Relaxed structures: P-3m1 Ag2BaS2(0001) on F-43m InP(111)A

4 cells of Ag2BaS2(0001) on 4 of InP(111)A, with [2-1-10] along [10-1]; the film is strained by −4.4% and −4.4% in the plane and +4.3% along its normal. The learned potential PET-MAD placed the film on the substrate, for up to three pairs of terminations. DFT then relaxed up to 6 Å on each side of the interface, with the rest of the substrate held and the rest of the film rigid, and the same atoms of each slab alone.

The interface (32 Ag, 16 Ba, 28 In, 28 P and 32 S atoms), relaxed in r2SCAN+rVV10:
136
Lattice="8.3241 0 0 4.162 7.2089 0 0 0 67.2" pbc="T T F"
In 2.091 1.188 7.509
P 10.403 6.005 8.587
P 4.055 2.339 8.804
P 8.444 2.329 8.796
P 6.247 6.135 8.808
In 6.249 3.601 9.32
In 10.407 3.769 9.73
In 8.472 7.127 9.735
In 12.339 7.119 9.731
P 6.243 3.603 12.015
P 2.084 3.61 12.259
P 4.159 7.205 12.259
P 8.328 7.207 12.261
In 2.081 1.202 13.028
In 6.243 1.202 13.028
In 4.162 4.806 13.028
In 8.324 4.806 13.028
P 2.081 1.202 15.577
P 6.243 1.202 15.577
P 4.162 4.806 15.577
P 8.324 4.806 15.577
In 4.162 2.403 16.427
In 8.324 2.403 16.427
In 6.243 6.007 16.427
In 10.405 6.007 16.427
P 4.162 2.403 18.975
P 8.324 2.403 18.975
P 6.243 6.007 18.975
P 10.405 6.007 18.975
In 0 0 19.825
In 4.162 0 19.825
In 2.081 3.604 19.825
In 6.243 3.604 19.825
P 0 0 22.373
P 4.162 0 22.373
P 2.081 3.604 22.373
P 6.243 3.604 22.373
In 2.081 1.202 23.223
In 6.243 1.202 23.223
In 4.162 4.806 23.223
In 8.324 4.806 23.223
P 2.064 1.223 25.767
P 6.258 1.225 25.766
P 4.165 4.83 25.766
P 8.33 4.844 25.788
In 4.16 2.419 26.56
In 6.231 6.039 26.649
In 8.322 2.439 26.659
In 10.425 6.044 26.653
P 4.116 2.264 29.137
P 8.264 1.967 29.191
P 5.928 6.004 29.198
P 10.634 6.026 29.21
In 10.226 3.563 29.549
In 8.283 6.913 29.528
In 6.345 3.562 29.588
Ag 8.428 2.548 31.72
Ag 4.223 2.678 31.709
Ag 6.213 6.443 31.687
Ag 10.599 6.405 31.713
S 6.322 3.884 32.499
S 10.459 3.884 32.537
S 4.228 0.257 32.569
S 8.394 0.274 32.812
Ba 4.228 5.037 34.548
Ba 8.383 5.062 34.504
Ba 2.17 1.479 34.574
Ba 6.282 1.481 34.562
S 10.463 6.263 36.447
S 4.227 2.667 36.504
S 8.385 2.67 36.461
S 6.31 6.262 36.454
Ag 4.224 0.26 37.404
Ag 8.386 0.26 37.404
Ag 6.305 3.864 37.404
Ag 10.467 3.864 37.404
Ag 4.223 2.662 39.164
Ag 8.386 2.662 39.164
Ag 6.305 6.266 39.164
Ag 10.467 6.266 39.164
S 4.224 0.26 40.114
S 8.386 0.26 40.114
S 6.305 3.864 40.114
S 10.467 3.864 40.114
Ba 2.143 1.462 42.038
Ba 6.305 1.462 42.038
Ba 4.224 5.066 42.038
Ba 8.386 5.066 42.038
S 4.224 2.663 43.964
S 8.386 2.663 43.964
S 6.305 6.268 43.964
S 10.467 6.268 43.964
Ag 4.224 0.26 44.916
Ag 8.386 0.26 44.916
Ag 6.305 3.864 44.916
Ag 10.467 3.864 44.916
Ag 4.223 2.662 46.676
Ag 8.386 2.662 46.676
Ag 6.305 6.266 46.676
Ag 10.467 6.266 46.676
S 4.224 0.26 47.626
S 8.386 0.26 47.626
S 6.305 3.864 47.626
S 10.467 3.864 47.626
Ba 2.143 1.462 49.55
Ba 6.305 1.462 49.55
Ba 4.224 5.066 49.55
Ba 8.386 5.066 49.55
S 4.224 2.663 51.476
S 8.386 2.663 51.476
S 6.305 6.268 51.476
S 10.467 6.268 51.476
Ag 4.224 0.26 52.428
Ag 8.386 0.26 52.428
Ag 6.305 3.864 52.428
Ag 10.467 3.864 52.428
Ag 4.223 2.662 54.188
Ag 8.386 2.662 54.188
Ag 6.305 6.266 54.188
Ag 10.467 6.266 54.188
S 4.226 0.26 55.152
S 8.388 0.26 55.152
S 6.308 3.865 55.152
S 10.469 3.865 55.152
Ba 2.146 1.461 57.07
Ba 6.308 1.461 57.07
Ba 4.226 5.066 57.07
Ba 8.389 5.066 57.07
S 4.226 2.664 59.063
S 8.388 2.664 59.063
S 6.307 6.269 59.063
S 10.469 6.269 59.063
Ag 4.226 0.261 59.657
Ag 8.388 0.261 59.657
Ag 6.307 3.866 59.657
Ag 10.469 3.866 59.657

The strained slab of P-3m1 Ag2BaS2(0001) alone (32 Ag, 16 Ba and 32 S atoms), relaxed in r2SCAN+rVV10:
80
Lattice="8.3241 0 0 4.162 7.2089 0 0 0 40.96" pbc="T T F"
Ag 4.219 2.664 6.657
Ag 8.381 2.664 6.657
Ag 6.3 6.268 6.657
Ag 10.462 6.268 6.657
S 4.217 0.26 7.219
S 8.379 0.26 7.22
S 6.298 3.864 7.219
S 10.46 3.864 7.219
Ba 2.138 1.463 9.222
Ba 6.3 1.463 9.222
Ba 4.219 5.067 9.222
Ba 8.381 5.067 9.222
S 4.218 2.665 11.145
S 8.38 2.665 11.145
S 6.299 6.269 11.145
S 10.461 6.269 11.145
Ag 4.217 0.262 12.089
Ag 8.379 0.262 12.089
Ag 6.298 3.866 12.089
Ag 10.46 3.866 12.089
Ag 4.217 2.664 13.848
Ag 8.379 2.664 13.848
Ag 6.298 6.268 13.848
Ag 10.46 6.268 13.848
S 4.217 0.261 14.798
S 8.379 0.261 14.798
S 6.298 3.866 14.798
S 10.46 3.866 14.798
Ba 2.136 1.463 16.722
Ba 6.298 1.463 16.722
Ba 4.217 5.068 16.722
Ba 8.379 5.068 16.722
S 4.217 2.665 18.648
S 8.379 2.665 18.648
S 6.298 6.27 18.648
S 10.46 6.27 18.648
Ag 4.217 0.262 19.601
Ag 8.379 0.262 19.601
Ag 6.298 3.866 19.601
Ag 10.46 3.866 19.601
Ag 4.217 2.664 21.36
Ag 8.379 2.664 21.36
Ag 6.298 6.268 21.36
Ag 10.46 6.268 21.36
S 4.217 0.261 22.31
S 8.379 0.261 22.31
S 6.298 3.866 22.31
S 10.46 3.866 22.31
Ba 2.136 1.463 24.235
Ba 6.298 1.463 24.235
Ba 4.217 5.068 24.235
Ba 8.379 5.068 24.235
S 4.217 2.665 26.16
S 8.379 2.665 26.16
S 6.298 6.27 26.16
S 10.46 6.27 26.16
Ag 4.217 0.262 27.113
Ag 8.379 0.262 27.113
Ag 6.298 3.866 27.113
Ag 10.46 3.866 27.113
Ag 4.217 2.664 28.872
Ag 8.379 2.664 28.872
Ag 6.298 6.268 28.872
Ag 10.46 6.268 28.872
S 4.22 0.262 29.836
S 8.382 0.262 29.836
S 6.301 3.867 29.836
S 10.463 3.867 29.836
Ba 2.139 1.463 31.755
Ba 6.301 1.463 31.755
Ba 4.22 5.067 31.755
Ba 8.382 5.067 31.755
S 4.219 2.666 33.748
S 8.381 2.666 33.748
S 6.3 6.27 33.748
S 10.462 6.27 33.748
Ag 4.219 0.263 34.341
Ag 8.381 0.263 34.341
Ag 6.3 3.868 34.341
Ag 10.462 3.868 34.341

The interface (32 Ag, 16 Ba, 28 In, 28 P and 32 S atoms), relaxed in r2SCAN+rVV10:
136
Lattice="8.3241 0 0 4.162 7.2089 0 0 0 67.2" pbc="T T F"
P 4.209 2.432 7.413
P 8.28 2.431 7.41
P 6.242 5.951 7.41
In 0.385 0.223 8.511
In 3.786 0.215 8.504
In 2.081 3.165 8.51
In 6.245 3.604 8.486
P 6.245 3.603 11.047
P 10.407 3.626 11.02
P 8.344 7.197 11.019
P 12.468 7.197 11.021
In 2.082 1.201 11.886
In 6.243 1.217 11.871
In 4.178 4.798 11.871
In 8.311 4.798 11.87
P 2.081 1.202 14.427
P 6.243 1.202 14.427
P 4.162 4.806 14.427
P 8.324 4.806 14.427
In 4.162 2.403 15.276
In 8.324 2.403 15.276
In 6.243 6.007 15.276
In 10.405 6.007 15.276
P 4.162 2.403 17.825
P 8.324 2.403 17.825
P 6.243 6.007 17.825
P 10.405 6.007 17.825
In 0 0 18.674
In 4.162 0 18.674
In 2.081 3.604 18.674
In 6.243 3.604 18.674
P 0 0 21.223
P 4.162 0 21.223
P 2.081 3.604 21.223
P 6.243 3.604 21.223
In 2.081 1.202 22.073
In 6.243 1.202 22.073
In 4.162 4.806 22.073
In 8.324 4.806 22.073
P 2.081 1.202 24.622
P 6.243 1.202 24.622
P 4.162 4.806 24.622
P 8.324 4.806 24.622
In 8.323 2.401 25.448
In 10.404 6.007 25.446
In 4.162 2.402 25.451
In 6.243 6.007 25.543
P 4.076 2.437 27.984
P 8.421 2.443 27.98
P 10.405 5.889 27.976
P 6.246 5.997 28.21
In 4.277 0.047 28.749
In 8.215 0.049 28.744
In 6.247 3.466 28.738
In 2.085 3.592 29.283
P 6.252 1.14 30.847
Ag 6.253 3.6 31.572
Ag 4.231 7.093 31.575
Ag 8.274 7.096 31.58
Ag 2.093 3.529 31.902
S 2.088 1.078 32.644
S 4.213 4.748 32.656
S 8.291 4.748 32.655
S 6.249 1.112 32.993
Ba 6.252 5.929 34.618
Ba 4.09 2.367 34.687
Ba 8.414 2.367 34.686
Ba 10.415 5.829 34.691
S 6.253 3.517 36.567
S 4.168 7.129 36.569
S 8.339 7.128 36.569
S 2.092 3.52 36.653
Ag 2.09 1.117 37.533
Ag 6.252 1.117 37.533
Ag 4.171 4.721 37.533
Ag 8.334 4.721 37.533
Ag 2.09 3.519 39.293
Ag 6.252 3.519 39.293
Ag 4.171 7.124 39.293
Ag 8.333 7.124 39.293
S 2.091 1.117 40.242
S 6.252 1.117 40.242
S 4.171 4.721 40.242
S 8.334 4.721 40.242
Ba 4.172 2.319 42.167
Ba 8.334 2.319 42.167
Ba 6.253 5.923 42.167
Ba 10.415 5.923 42.167
S 2.09 3.521 44.093
S 6.252 3.521 44.093
S 4.171 7.125 44.093
S 8.333 7.125 44.093
Ag 2.09 1.117 45.045
Ag 6.252 1.117 45.045
Ag 4.171 4.721 45.045
Ag 8.334 4.721 45.045
Ag 2.09 3.519 46.805
Ag 6.252 3.519 46.805
Ag 4.171 7.124 46.805
Ag 8.333 7.124 46.805
S 2.091 1.117 47.755
S 6.252 1.117 47.755
S 4.171 4.721 47.755
S 8.334 4.721 47.755
Ba 4.172 2.319 49.679
Ba 8.334 2.319 49.679
Ba 6.253 5.923 49.679
Ba 10.415 5.923 49.679
S 2.09 3.521 51.605
S 6.252 3.521 51.605
S 4.171 7.125 51.605
S 8.333 7.125 51.605
Ag 2.09 1.117 52.557
Ag 6.252 1.117 52.557
Ag 4.171 4.721 52.557
Ag 8.334 4.721 52.557
Ag 2.09 3.519 54.317
Ag 6.252 3.519 54.317
Ag 4.171 7.124 54.317
Ag 8.333 7.124 54.317
S 2.093 1.117 55.281
S 6.255 1.117 55.281
S 4.174 4.722 55.281
S 8.336 4.722 55.281
Ba 4.174 2.318 57.199
Ba 8.336 2.318 57.199
Ba 6.255 5.923 57.199
Ba 10.417 5.923 57.199
S 2.092 3.521 59.192
S 6.254 3.521 59.192
S 4.173 7.126 59.192
S 8.335 7.126 59.192
Ag 2.093 1.119 59.785
Ag 6.255 1.119 59.785
Ag 4.174 4.723 59.785
Ag 8.336 4.723 59.785
